Relaxed structures: P-6m2 WC(10-10) on P-4m2 InGaSb2(001) [zincblende (100)]

5 cells of WC(10-10) on 2 of InGaSb2(001), with [2-423] along [110]; the film is strained by −0.8% and −3.2% in the plane and +1.2% along its normal. The learned potential PET-MAD placed the film on the substrate, for up to three pairs of terminations. DFT then relaxed up to 6 Å on each side of the interface, with the rest of the substrate held and the rest of the film rigid, and the same atoms of each slab alone.

The strained slab of P-6m2 WC(10-10) alone (25 C and 25 W atoms), relaxed in r2SCAN+rVV10:
50
Lattice="4.4447 4.4447 0 -4.4447 4.4447 0 0 0 24" pbc="T T F"
C -1.042 1.255 6.609
C 2.514 3.033 6.609
C -0.153 3.922 6.609
C -2.82 4.811 6.609
C 0.736 6.589 6.609
W 0.735 2.144 7.249
W -1.931 3.033 7.249
W 1.624 4.811 7.249
W -1.042 5.7 7.249
W -0.153 8.367 7.249
C -0.598 2.588 8.966
C -3.265 3.477 8.966
C 2.958 4.366 8.966
C 0.291 5.255 8.966
C -2.376 6.144 8.966
W 0.291 0.811 9.815
W 1.18 3.477 9.815
W -1.487 4.366 9.815
W 2.069 6.144 9.815
W -0.598 7.033 9.815
C -1.042 1.255 11.502
C 2.514 3.033 11.502
C -0.153 3.922 11.502
C -2.82 4.811 11.502
C 0.736 6.589 11.502
W 0.735 2.144 12.363
W -1.932 3.033 12.363
W 1.624 4.811 12.363
W -1.043 5.7 12.363
W -0.154 8.366 12.363
C -0.601 2.588 14.049
C -3.268 3.477 14.049
C 2.954 4.366 14.049
C 0.287 5.255 14.049
C -2.379 6.144 14.049
W 0.289 0.81 14.919
W 1.178 3.477 14.919
W -1.488 4.366 14.919
W 2.067 6.144 14.919
W -0.6 7.033 14.919
C -1.046 1.254 16.62
C 2.51 3.031 16.62
C -0.157 3.92 16.62
C -2.823 4.809 16.62
C 0.732 6.587 16.62
W 0.734 2.143 17.391
W -1.933 3.031 17.391
W 1.623 4.809 17.391
W -1.044 5.698 17.391
W -0.155 8.365 17.391

The interface (25 C, 8 Ga, 8 In, 16 Sb and 25 W atoms), relaxed in r2SCAN+rVV10:
82
Lattice="4.4447 4.4447 0 -4.4447 4.4447 0 0 0 50.4" pbc="T T F"
In -0.002 0.01 7.438
Sb -0.004 2.684 7.589
Sb -0.002 6.226 7.588
Ga -2.228 2.229 9.134
Ga 2.219 2.226 9.133
Sb 2.245 4.449 10.661
Sb -2.244 4.451 10.661
In 0 0 12.359
In 0 4.445 12.359
Sb 0 2.222 14.067
Sb 0 6.667 14.067
Ga -2.222 2.222 15.553
Ga 2.222 2.222 15.553
Sb -2.222 4.445 17.04
Sb 2.222 4.445 17.04
In 0 0 18.747
In 0 4.445 18.747
Sb 0 2.222 20.455
Sb 0 6.667 20.455
Ga -2.222 2.222 21.941
Ga 2.222 2.222 21.941
Sb -2.222 4.445 23.428
Sb 2.222 4.445 23.428
In 0 0 25.136
In 0 4.445 25.136
Sb 0.036 2.273 26.869
Sb -0.037 6.616 26.867
Ga -2.223 2.223 28.306
Ga -2.221 6.658 28.483
Sb -2.936 4.366 29.825
Sb 2.886 4.515 29.825
In -0.021 4.436 30.108
C -3.125 4.001 31.98
C 3.085 4.875 31.98
C 2.202 2.216 32.146
C -0.462 3.112 32.059
C 0.422 5.764 32.06
W 0.432 1.345 32.782
W 1.31 3.982 32.825
W -1.349 4.894 32.825
W 2.202 6.66 32.766
W -0.471 7.532 32.782
C -0.911 1.77 34.463
C 2.65 3.552 34.485
C -0.02 4.438 34.492
C -2.689 5.325 34.485
C 0.871 7.107 34.463
W 0.868 2.657 35.338
W -1.799 3.544 35.334
W 4.425 4.438 35.332
W 1.759 5.333 35.335
W -0.908 6.22 35.338
C 2.203 2.216 37.02
C -0.464 3.105 37.02
C -3.131 3.994 37.02
C 3.092 4.883 37.02
C 0.425 5.772 37.02
W 0.424 1.327 37.88
W 1.313 3.994 37.88
W -1.354 4.883 37.88
W 2.202 6.66 37.88
W -0.465 7.549 37.88
C -0.913 1.771 39.567
C 2.643 3.549 39.567
C -0.024 4.438 39.567
C -2.69 5.327 39.567
C 0.865 7.105 39.567
W 0.867 2.66 40.437
W -1.8 3.549 40.437
W 4.423 4.438 40.437
W 1.756 5.327 40.437
W -0.911 6.216 40.437
C 2.199 2.214 42.138
C -0.468 3.103 42.138
C -3.134 3.992 42.138
C 3.088 4.881 42.138
C 0.421 5.77 42.138
W 0.423 1.325 42.909
W 1.312 3.992 42.909
W -1.355 4.881 42.909
W 2.201 6.659 42.909
W -0.466 7.548 42.909
